Relaxed structures: In0.0625Al0.4375Ga0.5N/AlN on AlN(10−10)

Each layer is strained to the substrate's lattice, and an alloy is one quasirandom cell.

Bulk In0.0625Al0.4375Ga0.5N, strained in its (10-10) plane (7 Al, 8 Ga, 1 In and 16 N atoms), relaxed in r2SCAN+rVV10:
32
Lattice="9.94 0 0 0 6.204 0 0 -3.102 5.5869" pbc="T T T"
N 0.625 1.674 0.834
N 0.633 4.535 0.837
N 5.668 1.527 0.879
Ga 3.743 1.571 0.907
Ga 8.645 1.56 0.905
Al 3.73 4.637 0.918
Ga 8.659 4.639 0.914
N 5.593 4.671 0.923
Al 1.23 3.104 1.848
In 1.222 0.005 1.898
N 3.31 -0.029 1.867
Al 6.168 -0.006 1.86
N 8.061 -0.004 1.881
N 3.115 3.135 1.893
Ga 6.172 3.104 1.885
N 8.086 3.101 1.899
Ga 3.747 0.001 3.743
N 5.67 -0.033 3.692
Ga 8.638 -0.007 3.737
N 0.717 3.101 3.696
Al 3.666 3.103 3.717
N 5.536 3.136 3.723
Ga 8.711 3.103 3.716
N 0.618 0.002 3.874
Al 6.177 -1.564 4.649
N 3.094 -1.578 4.657
N 8.035 -1.574 4.663
Al 1.224 -1.548 4.669
Al 1.234 1.549 4.673
N 3.12 1.581 4.701
Ga 6.169 1.567 4.661
N 8.081 1.568 4.67

A superlattice of the two layers (46 Al, 16 Ga, 2 In and 64 N atoms), relaxed in r2SCAN:
128
Lattice="9.94 0 0 0 6.204 0 0 0 21.9205" pbc="T T T"
N 0.639 1.691 0.836
N 0.632 4.516 0.834
N 5.681 1.527 0.91
Ga 3.751 1.576 0.924
Ga 8.656 1.569 0.908
Al 3.752 4.633 0.933
Ga 8.657 4.635 0.904
N 5.624 4.675 0.903
In 1.224 0 1.88
Al 1.243 3.107 1.863
N 3.13 3.14 1.912
Ga 6.179 3.11 1.9
N 8.093 3.104 1.909
N 3.318 6.172 1.873
Al 6.183 6.193 1.87
N 8.078 6.201 1.882
Ga 3.752 0 3.749
N 0.726 3.102 3.708
Al 3.678 3.104 3.732
N 5.547 3.14 3.737
Ga 8.72 3.106 3.724
N 5.679 6.167 3.7
Ga 8.656 6.199 3.742
N 0.636 0.002 3.872
Al 1.244 1.551 4.681
N 3.13 1.581 4.706
Ga 6.179 1.565 4.664
N 8.092 1.568 4.678
N 3.103 4.626 4.667
Al 6.189 4.641 4.661
N 8.048 4.633 4.674
Al 1.233 4.656 4.679
N 0.643 1.44 6.435
N 0.638 4.77 6.436
Al 3.738 1.537 6.508
Ga 8.669 1.538 6.511
N 5.602 1.572 6.514
N 5.676 4.626 6.474
Ga 3.748 4.669 6.503
Ga 8.658 4.664 6.505
Al 1.24 0.004 7.439
N 3.124 0.036 7.478
Ga 6.18 0.002 7.473
N 8.094 0.001 7.498
In 1.219 3.105 7.526
N 3.309 3.069 7.46
Al 6.183 3.096 7.451
N 8.078 3.099 7.488
N 0.719 0.002 9.281
Al 3.674 0.006 9.297
N 5.549 0.035 9.31
Ga 8.712 0.005 9.319
Ga 3.752 3.096 9.334
N 5.683 3.069 9.279
Ga 8.642 3.093 9.355
N 0.626 3.099 9.522
Al 6.181 1.538 10.239
Ga 6.184 4.669 10.245
Al 1.232 1.528 10.286
N 3.109 1.517 10.264
N 8.05 1.525 10.299
Al 1.23 4.675 10.283
N 3.115 4.687 10.255
N 8.109 4.674 10.301
N 5.594 1.551 12.039
N 0.625 1.533 12.067
Al 3.703 1.546 12.051
Al 8.671 1.543 12.068
N 0.637 4.669 12.072
Al 3.691 4.658 12.054
N 5.575 4.652 12.091
Al 8.684 4.658 12.078
Al 1.214 3.098 12.948
N 3.109 3.098 12.943
Al 1.22 0.002 12.974
N 3.112 0.003 12.958
Al 6.183 0.005 12.955
Al 6.186 3.096 12.95
N 8.085 3.101 12.953
N 8.078 6.203 12.965
Al 3.704 0.001 14.747
N 5.598 0.003 14.748
N 0.629 3.101 14.743
Al 3.7 3.101 14.74
N 5.597 3.099 14.743
Al 8.671 3.101 14.747
N 0.626 0 14.756
Al 8.669 0 14.752
Al 1.218 1.551 15.643
N 3.115 1.551 15.645
Al 6.185 1.551 15.647
N 8.082 1.552 15.643
Al 1.218 4.653 15.64
N 3.115 4.652 15.64
Al 6.185 4.652 15.641
N 8.082 4.651 15.64
N 0.63 1.548 17.431
Al 3.702 1.55 17.439
N 5.598 1.55 17.439
Al 8.672 1.551 17.431
N 0.629 4.656 17.428
Al 3.703 4.654 17.434
N 5.599 4.654 17.435
Al 8.671 4.653 17.429
Al 6.186 -0.001 18.337
Al 1.22 3.103 18.311
N 3.117 3.105 18.332
Al 6.184 3.102 18.335
N 8.08 3.102 18.319
Al 1.217 6.203 18.333
N 3.114 6.201 18.339
N 8.085 6.203 18.325
N 5.594 0 20.13
N 0.629 3.106 20.083
Al 3.705 3.108 20.126
N 5.594 3.102 20.131
Al 8.677 3.105 20.102
N 0.635 6.201 20.132
Al 3.703 6.198 20.135
Al 8.678 6.202 20.114
Al 1.218 1.574 20.996
N 3.108 1.555 21.003
Al 6.193 1.551 21.022
N 8.075 1.553 20.976
Al 1.229 4.63 21.003
Al 6.182 4.653 21.027
N 8.064 4.651 20.978
N 3.128 4.649 21.056
